Relaxed structures from a DFT study of the fcc Cu(111) / 7.5 H atoms per nm² / fcc Cu(111) junction

They can include metastable forms and reference structures, such as a clean host or a free molecule. Learned potentials proposed many of the starting structures, and made any amorphous part.

The stack (Cu120H5), relaxed in r2SCAN under constraints:
125
Lattice="8.7588 0 0 -4.3794 7.5854 0 0 0 32" pbc="T T F"
Cu 2.92 0 6.5
Cu 7.299 0 6.5
Cu 0.73 1.264 6.5
Cu 5.109 1.264 6.5
Cu -1.46 2.528 6.5
Cu 2.92 2.528 6.5
Cu 0.73 3.793 6.5
Cu 5.109 3.793 6.5
Cu -1.46 5.057 6.5
Cu 2.92 5.057 6.5
Cu -3.65 6.321 6.5
Cu 0.73 6.321 6.5
Cu 1.46 0 8.564
Cu 5.839 0 8.564
Cu -0.73 1.264 8.564
Cu 3.65 1.264 8.564
Cu 1.46 2.528 8.564
Cu 5.839 2.528 8.564
Cu -0.73 3.793 8.564
Cu 3.65 3.793 8.564
Cu -2.92 5.057 8.564
Cu 1.46 5.057 8.564
Cu -0.73 6.321 8.564
Cu 3.65 6.321 8.564
Cu 0.004 0.001 10.624
Cu 2.199 1.26 10.623
Cu 6.576 1.268 10.612
Cu 0.011 2.53 10.618
Cu 4.383 2.528 10.616
Cu -2.18 3.798 10.616
Cu 2.199 3.788 10.63
Cu 0.012 5.056 10.631
Cu 4.385 5.061 10.613
Cu -2.181 6.319 10.63
Cu 2.196 6.325 10.631
Cu 0.006 7.582 10.626
Cu 7.299 0.017 12.69
Cu 0.746 1.268 12.685
Cu 5.119 1.26 12.675
Cu -1.437 2.536 12.673
Cu 2.934 2.512 12.697
Cu 0.746 3.788 12.706
Cu 5.132 3.775 12.661
Cu -1.438 5.055 12.697
Cu 2.895 5.059 12.684
Cu 0.737 6.321 12.709
Cu -3.63 6.353 12.684
Cu -1.444 7.577 12.706
H 4.361 5.081 13.741
Cu -0.715 1.246 14.739
Cu 5.86 2.523 14.712
Cu 3.653 1.252 14.767
Cu 1.501 2.555 14.775
Cu -0.701 3.821 14.77
Cu 3.614 3.781 14.805
Cu -2.879 5.1 14.805
Cu 1.449 5.059 14.816
Cu -0.728 6.312 14.803
Cu 3.63 6.35 14.822
Cu 1.474 7.548 14.773
Cu -2.884 7.583 14.786
H 5.117 1.242 15.851
H 0.762 1.28 15.852
H -1.435 2.526 15.851
H 5.113 3.809 15.872
Cu 2.21 1.282 16.936
Cu 2.185 3.817 16.916
Cu 0.022 5.086 16.907
Cu 4.388 5.082 16.949
Cu -2.157 6.34 16.913
Cu 2.21 6.314 16.908
Cu -0.001 7.577 16.927
Cu 4.391 7.553 16.931
Cu 6.594 1.233 16.962
Cu 4.35 2.541 16.962
Cu 0.019 2.565 16.959
Cu -2.155 3.834 16.959
Cu 2.931 0.016 18.997
Cu 7.316 0.004 19.004
Cu 0.734 1.274 19.016
Cu 5.119 1.277 19.019
Cu -1.454 2.537 19.023
Cu 2.921 2.544 19.005
Cu 0.739 3.81 19.001
Cu 5.124 3.8 19.025
Cu -1.44 5.073 19.004
Cu 2.933 5.065 19.005
Cu -3.626 6.329 19.005
Cu 0.749 6.336 18.993
Cu 1.479 0.011 21.07
Cu 5.858 0.01 21.071
Cu -0.715 1.273 21.079
Cu 3.664 1.277 21.074
Cu 1.476 2.542 21.072
Cu 5.856 2.538 21.085
Cu -0.712 3.804 21.075
Cu 3.666 3.803 21.075
Cu -2.9 5.069 21.074
Cu 1.475 5.069 21.065
Cu -0.711 6.335 21.064
Cu 3.669 6.331 21.069
Cu 0.025 0.011 23.131
Cu 4.404 0.011 23.131
Cu 2.215 1.275 23.131
Cu 6.594 1.275 23.131
Cu 0.025 2.54 23.131
Cu 4.404 2.54 23.131
Cu -2.165 3.804 23.131
Cu 2.215 3.804 23.131
Cu 0.025 5.068 23.131
Cu 4.404 5.068 23.131
Cu -2.165 6.332 23.131
Cu 2.215 6.332 23.131
Cu 2.944 0.011 25.195
Cu 7.324 0.011 25.195
Cu 0.755 1.275 25.195
Cu 5.134 1.275 25.195
Cu -1.435 2.54 25.195
Cu 2.944 2.54 25.195
Cu 0.755 3.804 25.195
Cu 5.134 3.804 25.195
Cu -1.435 5.068 25.195
Cu 2.944 5.068 25.195
Cu -3.625 6.332 25.195
Cu 0.755 6.332 25.195

The stack (Cu120H5), relaxed in r2SCAN under constraints:
125
Lattice="8.7588 0 0 -4.3794 7.5854 0 0 0 32" pbc="T T F"
Cu 2.92 0 6.5
Cu 7.299 0 6.5
Cu 0.73 1.264 6.5
Cu 5.109 1.264 6.5
Cu -1.46 2.528 6.5
Cu 2.92 2.528 6.5
Cu 0.73 3.793 6.5
Cu 5.109 3.793 6.5
Cu -1.46 5.057 6.5
Cu 2.92 5.057 6.5
Cu -3.65 6.321 6.5
Cu 0.73 6.321 6.5
Cu 1.46 0 8.564
Cu 5.839 0 8.564
Cu -0.73 1.264 8.564
Cu 3.65 1.264 8.564
Cu 1.46 2.528 8.564
Cu 5.839 2.528 8.564
Cu -0.73 3.793 8.564
Cu 3.65 3.793 8.564
Cu -2.92 5.057 8.564
Cu 1.46 5.057 8.564
Cu -0.73 6.321 8.564
Cu 3.65 6.321 8.564
Cu 0.006 0.007 10.624
Cu 2.193 1.264 10.628
Cu 6.575 1.261 10.62
Cu 0.006 2.533 10.622
Cu 4.382 2.523 10.621
Cu -2.19 3.792 10.614
Cu 2.197 3.792 10.633
Cu 0.011 5.058 10.623
Cu 4.386 5.054 10.623
Cu -2.183 6.323 10.607
Cu 2.202 6.321 10.628
Cu 0.008 7.578 10.623
Cu 2.946 0.023 12.684
Cu 7.31 0.007 12.704
Cu 0.733 1.286 12.696
Cu 5.121 1.252 12.684
Cu -1.457 2.528 12.677
Cu 2.928 2.527 12.704
Cu 0.748 3.797 12.704
Cu 5.103 3.776 12.685
Cu -1.44 5.03 12.661
Cu 2.936 5.055 12.705
Cu 0.757 6.313 12.696
Cu 5.089 6.326 12.665
H -2.191 6.329 13.72
Cu 5.826 2.539 14.74
Cu -0.683 3.781 14.75
Cu 1.466 0.065 14.803
Cu -0.708 1.253 14.765
Cu 3.64 1.272 14.787
Cu 1.489 2.537 14.797
Cu 3.642 3.795 14.79
Cu 1.483 5.048 14.797
Cu 5.8 5.009 14.768
Cu -0.677 6.33 14.794
Cu 3.618 6.329 14.789
Cu 1.474 7.551 14.777
H 5.107 1.272 15.852
H -1.425 2.519 15.85
H -1.43 5.055 15.869
H 5.088 6.322 15.868
Cu 0.001 0 16.935
Cu 4.379 0.005 16.934
Cu 2.195 1.277 16.914
Cu 0.047 2.515 16.928
Cu 4.366 2.561 16.929
Cu 2.189 3.794 16.893
Cu 4.359 5.031 16.928
Cu 0.044 5.068 16.928
Cu 2.186 6.312 16.91
Cu 6.6 1.237 16.953
Cu 6.567 3.793 16.966
Cu -2.161 6.349 16.97
Cu 2.93 0.011 19.005
Cu 0.738 1.259 19
Cu 5.118 1.273 19.013
Cu -1.448 2.528 19.018
Cu 2.923 2.533 18.992
Cu 0.735 3.794 18.99
Cu 5.117 3.796 19.003
Cu -1.447 5.058 19.025
Cu 2.921 5.057 18.992
Cu -3.643 6.316 19.02
Cu 0.736 6.329 18.999
Cu 2.928 7.579 18.999
Cu 1.473 0.002 21.07
Cu 5.852 0.002 21.068
Cu -0.717 1.262 21.071
Cu 3.66 1.27 21.068
Cu 1.471 2.531 21.061
Cu 5.851 2.533 21.075
Cu -0.714 3.794 21.074
Cu 3.661 3.795 21.063
Cu -2.908 5.057 21.078
Cu 1.47 5.058 21.061
Cu -0.717 6.327 21.073
Cu 3.657 6.321 21.069
Cu 0.019 0.003 23.127
Cu 4.398 0.003 23.127
Cu 2.208 1.267 23.127
Cu 6.588 1.267 23.127
Cu 0.019 2.531 23.127
Cu 4.398 2.531 23.127
Cu -2.171 3.796 23.127
Cu 2.208 3.796 23.127
Cu 0.019 5.06 23.127
Cu 4.398 5.06 23.127
Cu -2.171 6.324 23.127
Cu 2.208 6.324 23.127
Cu 2.938 0.003 25.191
Cu 7.318 0.003 25.191
Cu 0.749 1.267 25.191
Cu 5.128 1.267 25.191
Cu -1.441 2.531 25.191
Cu 2.938 2.531 25.191
Cu 0.749 3.796 25.191
Cu 5.128 3.796 25.191
Cu -1.441 5.06 25.191
Cu 2.938 5.06 25.191
Cu -3.631 6.324 25.191
Cu 0.749 6.324 25.191

The stack (Cu120H5), relaxed in r2SCAN under constraints:
125
Lattice="8.7588 0 0 -4.3794 7.5854 0 0 0 32" pbc="T T F"
Cu 2.92 0 6.5
Cu 7.299 0 6.5
Cu 0.73 1.264 6.5
Cu 5.109 1.264 6.5
Cu -1.46 2.528 6.5
Cu 2.92 2.528 6.5
Cu 0.73 3.793 6.5
Cu 5.109 3.793 6.5
Cu -1.46 5.057 6.5
Cu 2.92 5.057 6.5
Cu -3.65 6.321 6.5
Cu 0.73 6.321 6.5
Cu 1.46 0 8.564
Cu 5.839 0 8.564
Cu -0.73 1.264 8.564
Cu 3.65 1.264 8.564
Cu 1.46 2.528 8.564
Cu 5.839 2.528 8.564
Cu -0.73 3.793 8.564
Cu 3.65 3.793 8.564
Cu -2.92 5.057 8.564
Cu 1.46 5.057 8.564
Cu -0.73 6.321 8.564
Cu 3.65 6.321 8.564
Cu 0.009 0 10.631
Cu 4.384 0.001 10.618
Cu 2.198 1.265 10.623
Cu 6.579 1.261 10.617
Cu 0.011 2.525 10.617
Cu 4.39 2.532 10.617
Cu -2.181 3.792 10.623
Cu 2.199 3.797 10.617
Cu 0.004 5.056 10.618
Cu 4.388 5.058 10.631
Cu -2.182 6.322 10.631
Cu 2.198 6.322 10.623
Cu 2.928 0.002 12.695
Cu 0.747 1.263 12.695
Cu 5.123 1.265 12.672
Cu -1.44 2.519 12.675
Cu 2.94 2.539 12.675
Cu 0.743 3.793 12.672
Cu 5.126 3.796 12.695
Cu -1.452 5.056 12.695
Cu 2.933 5.063 12.696
Cu -3.636 6.322 12.703
Cu 0.731 6.322 12.675
Cu 2.933 7.581 12.696
Cu 3.644 1.255 14.737
Cu 1.468 2.51 14.736
Cu 5.847 2.55 14.736
Cu -0.735 3.804 14.737
Cu 1.488 5.066 14.736
Cu 1.488 7.579 14.736
Cu -0.694 1.223 14.77
Cu 3.685 3.836 14.77
Cu -2.913 5.068 14.797
Cu -0.768 6.322 14.773
Cu 3.671 6.322 14.798
Cu -2.913 7.577 14.797
H 5.119 1.274 15.85
H -1.45 2.53 15.85
H 2.93 2.53 15.849
H 0.74 3.786 15.85
H 0.74 6.323 15.849
Cu 2.174 1.224 16.929
Cu -2.205 3.837 16.929
Cu 4.393 5.068 16.902
Cu -2.191 6.323 16.901
Cu 2.248 6.323 16.926
Cu -4.366 7.578 16.902
Cu 6.595 1.256 16.961
Cu 0.012 2.51 16.963
Cu 4.391 2.551 16.963
Cu 2.215 3.805 16.961
Cu -0.009 5.066 16.962
Cu -0.009 7.58 16.962
Cu 7.311 0.004 19.003
Cu 0.733 1.264 19.004
Cu 5.116 1.267 19.027
Cu -1.46 2.541 19.024
Cu 2.92 2.521 19.024
Cu 0.737 3.795 19.027
Cu 5.113 3.797 19.004
Cu -1.453 5.064 19.003
Cu 2.932 5.058 19.003
Cu -3.642 6.323 18.996
Cu 0.749 6.323 19.024
Cu -1.453 7.583 19.003
Cu 1.472 0.002 21.068
Cu 5.855 0.003 21.081
Cu -0.718 1.267 21.076
Cu 3.66 1.263 21.082
Cu 1.469 2.528 21.082
Cu 5.849 2.534 21.082
Cu -0.719 3.799 21.082
Cu 3.662 3.795 21.076
Cu -2.908 5.06 21.068
Cu 1.476 5.059 21.081
Cu -0.718 6.324 21.075
Cu 3.662 6.324 21.068
Cu 0.02 0.003 23.135
Cu 4.4 0.003 23.135
Cu 2.21 1.267 23.135
Cu 6.59 1.267 23.135
Cu 0.02 2.531 23.135
Cu 4.4 2.531 23.135
Cu -2.169 3.795 23.135
Cu 2.21 3.795 23.135
Cu 0.02 5.06 23.135
Cu 4.4 5.06 23.135
Cu -2.169 6.324 23.135
Cu 2.21 6.324 23.135
Cu 2.94 0.003 25.199
Cu 7.32 0.003 25.199
Cu 0.75 1.267 25.199
Cu 5.13 1.267 25.199
Cu -1.439 2.531 25.199
Cu 2.94 2.531 25.199
Cu 0.75 3.795 25.199
Cu 5.13 3.795 25.199
Cu -1.439 5.06 25.199
Cu 2.94 5.06 25.199
Cu -3.629 6.324 25.199
Cu 0.75 6.324 25.199

The stack (Cu120H5), relaxed in r2SCAN under constraints:
125
Lattice="8.7588 0 0 -4.3794 7.5854 0 0 0 32" pbc="T T F"
Cu 2.92 0 6.5
Cu 7.299 0 6.5
Cu 0.73 1.264 6.5
Cu 5.109 1.264 6.5
Cu -1.46 2.528 6.5
Cu 2.92 2.528 6.5
Cu 0.73 3.793 6.5
Cu 5.109 3.793 6.5
Cu -1.46 5.057 6.5
Cu 2.92 5.057 6.5
Cu -3.65 6.321 6.5
Cu 0.73 6.321 6.5
Cu 1.46 0 8.564
Cu 5.839 0 8.564
Cu -0.73 1.264 8.564
Cu 3.65 1.264 8.564
Cu 1.46 2.528 8.564
Cu 5.839 2.528 8.564
Cu -0.73 3.793 8.564
Cu 3.65 3.793 8.564
Cu -2.92 5.057 8.564
Cu 1.46 5.057 8.564
Cu -0.73 6.321 8.564
Cu 3.65 6.321 8.564
Cu 4.388 0 10.617
Cu 2.197 1.263 10.609
Cu 6.582 1.266 10.624
Cu 0.007 2.53 10.625
Cu 4.387 2.53 10.614
Cu -2.182 3.791 10.632
Cu 2.192 3.794 10.617
Cu 0.007 5.059 10.63
Cu 4.386 5.055 10.625
Cu -2.185 6.318 10.623
Cu 2.195 6.325 10.627
Cu -4.373 7.582 10.623
Cu 7.315 0.001 12.697
Cu 0.749 1.261 12.675
Cu 5.13 1.269 12.672
Cu -1.439 2.529 12.703
Cu 2.927 2.531 12.664
Cu 0.736 3.8 12.696
Cu 5.122 3.789 12.694
Cu -1.452 5.057 12.699
Cu 2.922 5.058 12.68
Cu -3.642 6.309 12.695
Cu 0.738 6.331 12.699
Cu -1.45 7.583 12.67
Cu 3.664 1.266 14.7
Cu 1.447 2.558 14.737
Cu 3.677 3.797 14.734
Cu -2.926 7.54 14.743
Cu -0.725 1.264 14.767
Cu 5.884 2.553 14.771
Cu -0.724 3.805 14.798
Cu -2.909 5.038 14.791
Cu 1.427 5.076 14.778
Cu -0.716 6.297 14.769
Cu 3.664 6.33 14.769
Cu 1.495 7.583 14.764
H 5.146 1.267 15.848
H 2.93 5.069 15.849
H -1.449 7.562 15.849
H 0.715 1.267 15.851
H 2.931 2.539 15.85
Cu 6.586 1.265 16.932
Cu -0.023 2.553 16.927
Cu -2.174 3.806 16.901
Cu 0.011 5.039 16.908
Cu 4.433 5.076 16.92
Cu -2.182 6.298 16.929
Cu 2.197 6.331 16.93
Cu 4.366 7.583 16.934
Cu 2.197 1.267 16.998
Cu 4.414 2.558 16.962
Cu 2.183 3.798 16.964
Cu 0.028 7.541 16.955
Cu 7.304 0.002 19.001
Cu 0.731 1.27 19.027
Cu 5.112 1.262 19.024
Cu -1.459 2.531 18.996
Cu 2.934 2.532 19.035
Cu 0.739 3.791 19.005
Cu 5.125 3.801 19.002
Cu -1.446 5.058 19
Cu 2.939 5.059 19.019
Cu -3.636 6.332 19
Cu 0.744 6.311 19.004
Cu -1.448 7.584 19.029
Cu 1.473 0.002 21.082
Cu -0.72 1.268 21.075
Cu 3.664 1.265 21.09
Cu 1.474 2.532 21.084
Cu 5.854 2.532 21.073
Cu -0.716 3.793 21.067
Cu 3.669 3.796 21.082
Cu -2.905 5.061 21.069
Cu 1.475 5.057 21.074
Cu -0.713 6.32 21.076
Cu 3.667 6.327 21.072
Cu 1.476 7.584 21.075
Cu 0.023 0.003 23.134
Cu 4.402 0.003 23.134
Cu 2.212 1.267 23.134
Cu 6.592 1.267 23.134
Cu 0.023 2.531 23.134
Cu 4.402 2.531 23.134
Cu -2.167 3.796 23.134
Cu 2.212 3.796 23.134
Cu 0.023 5.06 23.134
Cu 4.402 5.06 23.134
Cu -2.167 6.324 23.134
Cu 2.212 6.324 23.134
Cu 2.942 0.003 25.199
Cu 7.322 0.003 25.199
Cu 0.753 1.267 25.199
Cu 5.132 1.267 25.199
Cu -1.437 2.531 25.199
Cu 2.942 2.531 25.199
Cu 0.753 3.796 25.199
Cu 5.132 3.796 25.199
Cu -1.437 5.06 25.199
Cu 2.942 5.06 25.199
Cu -3.627 6.324 25.199
Cu 0.753 6.324 25.199

The stack (Cu120H5), relaxed in r2SCAN under constraints:
125
Lattice="8.7588 0 0 -4.3794 7.5854 0 0 0 32" pbc="T T F"
Cu 2.92 0 6.5
Cu 7.299 0 6.5
Cu 0.73 1.264 6.5
Cu 5.109 1.264 6.5
Cu -1.46 2.528 6.5
Cu 2.92 2.528 6.5
Cu 0.73 3.793 6.5
Cu 5.109 3.793 6.5
Cu -1.46 5.057 6.5
Cu 2.92 5.057 6.5
Cu -3.65 6.321 6.5
Cu 0.73 6.321 6.5
Cu 1.46 0 8.564
Cu 5.839 0 8.564
Cu -0.73 1.264 8.564
Cu 3.65 1.264 8.564
Cu 1.46 2.528 8.564
Cu 5.839 2.528 8.564
Cu -0.73 3.793 8.564
Cu 3.65 3.793 8.564
Cu -2.92 5.057 8.564
Cu 1.46 5.057 8.564
Cu -0.73 6.321 8.564
Cu 3.65 6.321 8.564
Cu 0.008 0 10.622
Cu 4.387 0.001 10.613
Cu 2.196 1.265 10.622
Cu 6.577 1.265 10.624
Cu 0.006 2.528 10.633
Cu 4.384 2.531 10.624
Cu -2.184 3.792 10.63
Cu 2.194 3.793 10.624
Cu 0.006 5.056 10.622
Cu 4.388 5.056 10.62
Cu -2.18 6.318 10.617
Cu 2.199 6.324 10.615
Cu 7.318 0.006 12.689
Cu 0.741 1.266 12.694
Cu 5.117 1.266 12.679
Cu -1.451 2.526 12.702
Cu 2.919 2.533 12.692
Cu 0.734 3.792 12.697
Cu 5.113 3.791 12.698
Cu -1.447 5.051 12.694
Cu 2.933 5.061 12.676
Cu -3.629 6.315 12.677
Cu 0.746 6.327 12.672
Cu -1.442 7.583 12.675
Cu 1.466 0.021 14.739
Cu 5.887 0.016 14.738
Cu 3.636 1.299 14.745
Cu 1.457 5.037 14.739
Cu -0.721 6.289 14.737
Cu 3.665 6.35 14.739
Cu -0.708 1.277 14.789
Cu 1.449 2.533 14.79
Cu 5.856 2.551 14.774
Cu -0.725 3.776 14.797
Cu 3.654 3.777 14.765
Cu -2.887 5.02 14.77
H 2.921 0.001 15.849
H 5.141 1.282 15.848
H 2.931 5.051 15.85
H -3.632 6.324 15.85
H 0.744 6.302 15.85
Cu -0.007 0.031 16.93
Cu 2.193 1.29 16.931
Cu 6.621 1.273 16.925
Cu 0.023 2.529 16.892
Cu 4.412 2.545 16.934
Cu -2.153 3.793 16.907
Cu 2.208 3.753 16.924
Cu 0.001 5.018 16.931
Cu 4.413 5.029 16.956
Cu -2.174 6.302 16.963
Cu 2.213 6.326 16.966
Cu 0.017 7.579 16.998
Cu 2.931 0.001 19.028
Cu 0.749 1.265 18.997
Cu 5.136 1.264 19.025
Cu -1.434 2.53 18.995
Cu 2.95 2.524 19.003
Cu 0.755 3.788 18.995
Cu 5.14 3.789 19.004
Cu -1.44 5.057 19.006
Cu 2.939 5.05 19.022
Cu -3.638 6.325 19.021
Cu 0.746 6.31 19.031
Cu 2.935 7.583 19.006
Cu 1.481 0.002 21.081
Cu -0.704 1.263 21.068
Cu 3.676 1.264 21.081
Cu 1.486 2.527 21.067
Cu 5.869 2.529 21.072
Cu -0.703 3.791 21.066
Cu 3.678 3.789 21.075
Cu -2.894 5.056 21.075
Cu 1.484 5.051 21.08
Cu -0.707 6.319 21.085
Cu 3.672 6.32 21.081
Cu 1.487 7.582 21.083
Cu 2.223 1.263 23.134
Cu 6.602 1.263 23.134
Cu 0.033 2.527 23.134
Cu 4.412 2.527 23.134
Cu -2.157 3.792 23.134
Cu 2.223 3.792 23.134
Cu 0.033 5.056 23.134
Cu 4.412 5.056 23.134
Cu -2.157 6.32 23.134
Cu 2.223 6.32 23.134
Cu -4.346 7.584 23.134
Cu 0.033 7.584 23.134
Cu 0.763 1.263 25.198
Cu 5.142 1.263 25.198
Cu -1.427 2.527 25.198
Cu 2.953 2.527 25.198
Cu 0.763 3.792 25.198
Cu 5.142 3.792 25.198
Cu -1.427 5.056 25.198
Cu 2.953 5.056 25.198
Cu -3.616 6.32 25.198
Cu 0.763 6.32 25.198
Cu -1.427 7.584 25.198
Cu 2.953 7.584 25.198

One of the parted halves (Cu60H5), relaxed in r2SCAN with the first 24 atoms held:
65
Lattice="8.7588 0 0 -4.3794 7.5854 0 0 0 32" pbc="T T F"
Cu 2.92 0 6.5
Cu 7.299 0 6.5
Cu 0.73 1.264 6.5
Cu 5.109 1.264 6.5
Cu -1.46 2.528 6.5
Cu 2.92 2.528 6.5
Cu 0.73 3.793 6.5
Cu 5.109 3.793 6.5
Cu -1.46 5.057 6.5
Cu 2.92 5.057 6.5
Cu -3.65 6.321 6.5
Cu 0.73 6.321 6.5
Cu 1.46 0 8.564
Cu 5.839 0 8.564
Cu -0.73 1.264 8.564
Cu 3.65 1.264 8.564
Cu 1.46 2.528 8.564
Cu 5.839 2.528 8.564
Cu -0.73 3.793 8.564
Cu 3.65 3.793 8.564
Cu -2.92 5.057 8.564
Cu 1.46 5.057 8.564
Cu -0.73 6.321 8.564
Cu 3.65 6.321 8.564
Cu 4.382 0 10.623
Cu 8.752 0 10.625
Cu 2.193 1.266 10.618
Cu 6.571 1.261 10.627
Cu -0.002 2.528 10.623
Cu 4.376 2.533 10.62
Cu 2.185 3.791 10.618
Cu 6.566 3.795 10.62
Cu -0.004 5.054 10.619
Cu 4.378 5.057 10.624
Cu -2.186 6.321 10.619
Cu 2.19 6.324 10.626
Cu 2.928 0.002 12.687
Cu 7.299 0 12.728
Cu 0.74 1.271 12.665
Cu 5.097 1.274 12.666
Cu -1.463 2.54 12.665
Cu 2.919 2.531 12.706
Cu 0.727 3.786 12.686
Cu 5.107 3.8 12.689
Cu 2.919 5.046 12.663
Cu -1.459 5.056 12.704
Cu -3.639 6.316 12.665
Cu 0.719 6.312 12.665
Cu 1.428 0 14.666
Cu 5.825 -0.001 14.74
Cu -0.73 1.271 14.747
Cu 5.847 2.506 14.67
Cu 1.469 5.077 14.666
Cu 3.649 6.313 14.743
Cu 3.634 1.262 14.818
Cu 1.459 2.537 14.823
Cu -0.728 3.8 14.813
Cu 3.65 3.784 14.812
Cu 5.839 5.046 14.822
Cu -0.744 6.322 14.812
H -0.024 2.509 15.707
H 2.921 2.527 15.74
H -1.455 5.059 15.739
H 4.355 5.078 15.706
H 0.018 7.584 15.706

One of the parted halves (Cu60H), relaxed in r2SCAN with the first 24 atoms held:
61
Lattice="8.7588 0 0 -4.3794 7.5854 0 0 0 32" pbc="T T F"
Cu 2.92 0 6.5
Cu 7.299 0 6.5
Cu 0.73 1.264 6.5
Cu 5.109 1.264 6.5
Cu -1.46 2.528 6.5
Cu 2.92 2.528 6.5
Cu 0.73 3.793 6.5
Cu 5.109 3.793 6.5
Cu -1.46 5.057 6.5
Cu 2.92 5.057 6.5
Cu -3.65 6.321 6.5
Cu 0.73 6.321 6.5
Cu 1.46 0 8.564
Cu 5.839 0 8.564
Cu -0.73 1.264 8.564
Cu 3.65 1.264 8.564
Cu 1.46 2.528 8.564
Cu 5.839 2.528 8.564
Cu -0.73 3.793 8.564
Cu 3.65 3.793 8.564
Cu -2.92 5.057 8.564
Cu 1.46 5.057 8.564
Cu -0.73 6.321 8.564
Cu 3.65 6.321 8.564
Cu 0.002 0.003 10.618
Cu 4.381 0.002 10.615
Cu 2.185 1.268 10.63
Cu 6.572 1.267 10.619
Cu 0.002 2.532 10.617
Cu 4.381 2.533 10.616
Cu -2.189 3.796 10.617
Cu 2.19 3.797 10.622
Cu 0.003 5.065 10.631
Cu 4.383 5.054 10.631
Cu -2.189 6.323 10.624
Cu 2.189 6.324 10.616
Cu 2.927 0.005 12.672
Cu 7.304 0.004 12.671
Cu 0.713 1.269 12.699
Cu 5.115 1.27 12.669
Cu -1.453 2.534 12.672
Cu 2.927 2.536 12.671
Cu 0.735 3.796 12.674
Cu 5.128 3.781 12.703
Cu -1.454 5.061 12.676
Cu 2.924 5.064 12.673
Cu -3.645 6.327 12.675
Cu 0.747 6.345 12.702
Cu 1.456 0.002 14.714
Cu 3.628 1.271 14.702
Cu 1.455 2.538 14.714
Cu -0.717 3.819 14.712
Cu 3.651 3.794 14.714
Cu -2.912 5.061 14.722
Cu 1.466 5.065 14.717
Cu -0.729 6.334 14.716
Cu 3.661 6.307 14.709
Cu 5.843 0.011 14.775
Cu -0.734 1.27 14.773
Cu 5.842 2.531 14.775
H 6.573 1.271 15.712

One of the parted halves (Cu60H4), relaxed in r2SCAN with the first 24 atoms held:
64
Lattice="8.7588 0 0 -4.3794 7.5854 0 0 0 32" pbc="T T F"
Cu 0.025 0.001 23.124
Cu 4.405 0.001 23.124
Cu 2.215 1.266 23.124
Cu 6.595 1.266 23.124
Cu 0.025 2.53 23.124
Cu 4.405 2.53 23.124
Cu -2.164 3.794 23.124
Cu 2.215 3.794 23.124
Cu 0.025 5.058 23.124
Cu 4.405 5.058 23.124
Cu -2.164 6.323 23.124
Cu 2.215 6.323 23.124
Cu 2.945 0.001 25.189
Cu 7.325 0.001 25.189
Cu 0.755 1.266 25.189
Cu 5.135 1.266 25.189
Cu -1.434 2.53 25.189
Cu 2.945 2.53 25.189
Cu 0.755 3.794 25.189
Cu 5.135 3.794 25.189
Cu -1.434 5.058 25.189
Cu 2.945 5.058 25.189
Cu -3.624 6.323 25.189
Cu 0.755 6.323 25.189
H 3.65 1.272 15.981
H 5.163 3.798 15.966
H 0.732 6.304 15.966
H 3.692 6.345 15.977
Cu 4.421 0.01 16.869
Cu 2.222 1.263 16.949
Cu 4.41 2.536 16.873
Cu -2.173 3.805 16.944
Cu 0.02 5.074 16.943
Cu 4.393 5.051 16.869
Cu 2.21 6.327 16.862
Cu -4.352 7.581 16.942
Cu 6.631 1.287 17.01
Cu 0.022 2.538 16.996
Cu 2.181 3.775 17.008
Cu -2.168 6.33 17.008
Cu 7.309 0.001 19.022
Cu 0.763 1.248 18.987
Cu 5.125 1.268 18.998
Cu -1.447 2.543 19.019
Cu 2.952 2.541 19.022
Cu 0.747 3.81 19.016
Cu 5.107 3.798 19.013
Cu -1.437 5.055 19.003
Cu 2.944 5.069 18.997
Cu -3.626 6.314 19.02
Cu 0.763 6.346 19.012
Cu -1.427 7.579 19.021
Cu 1.483 -0.001 21.075
Cu 5.86 0.009 21.083
Cu -0.702 1.269 21.06
Cu 3.67 1.267 21.067
Cu 1.478 2.53 21.058
Cu 5.86 2.532 21.068
Cu -0.705 3.794 21.07
Cu 3.668 3.801 21.083
Cu -2.893 5.058 21.069
Cu 1.484 5.062 21.065
Cu -0.706 6.32 21.068
Cu 3.672 6.327 21.066

One of the parted halves (Cu60H4), relaxed in r2SCAN with the first 24 atoms held:
64
Lattice="8.7588 0 0 -4.3794 7.5854 0 0 0 32" pbc="T T F"
Cu 2.92 0 6.5
Cu 7.299 0 6.5
Cu 0.73 1.264 6.5
Cu 5.109 1.264 6.5
Cu -1.46 2.528 6.5
Cu 2.92 2.528 6.5
Cu 0.73 3.793 6.5
Cu 5.109 3.793 6.5
Cu -1.46 5.057 6.5
Cu 2.92 5.057 6.5
Cu -3.65 6.321 6.5
Cu 0.73 6.321 6.5
Cu 1.46 0 8.564
Cu 5.839 0 8.564
Cu -0.73 1.264 8.564
Cu 3.65 1.264 8.564
Cu 1.46 2.528 8.564
Cu 5.839 2.528 8.564
Cu -0.73 3.793 8.564
Cu 3.65 3.793 8.564
Cu -2.92 5.057 8.564
Cu 1.46 5.057 8.564
Cu -0.73 6.321 8.564
Cu 3.65 6.321 8.564
Cu 4.382 0.001 10.623
Cu 2.198 1.268 10.624
Cu 6.578 1.261 10.624
Cu 0.002 2.528 10.623
Cu 4.373 2.533 10.624
Cu -2.187 3.795 10.616
Cu 2.189 3.787 10.623
Cu -0.003 5.057 10.616
Cu 4.38 5.056 10.622
Cu -2.187 6.318 10.615
Cu 2.188 6.327 10.624
Cu 4.373 7.58 10.623
Cu 2.919 5.058 12.648
Cu 7.302 0.001 12.737
Cu 0.734 1.26 12.652
Cu 5.114 1.269 12.651
Cu -1.454 2.541 12.676
Cu 2.924 2.529 12.739
Cu 0.721 3.797 12.674
Cu 5.126 3.803 12.675
Cu -1.455 5.056 12.714
Cu -3.635 6.312 12.673
Cu 0.721 6.315 12.674
Cu -1.453 7.573 12.673
Cu 1.447 0.021 14.67
Cu 5.826 2.505 14.673
Cu 3.66 3.794 14.749
Cu 1.486 5.055 14.669
Cu 3.66 6.318 14.75
Cu -0.733 1.271 14.76
Cu 3.646 1.253 14.755
Cu 1.452 2.535 14.752
Cu -0.731 3.799 14.83
Cu -2.911 5.057 14.834
Cu -0.731 6.315 14.828
Cu 1.453 7.576 14.751
H 4.393 0.023 15.698
H 0.012 2.507 15.698
H 4.35 5.057 15.693
H -1.451 5.058 15.761
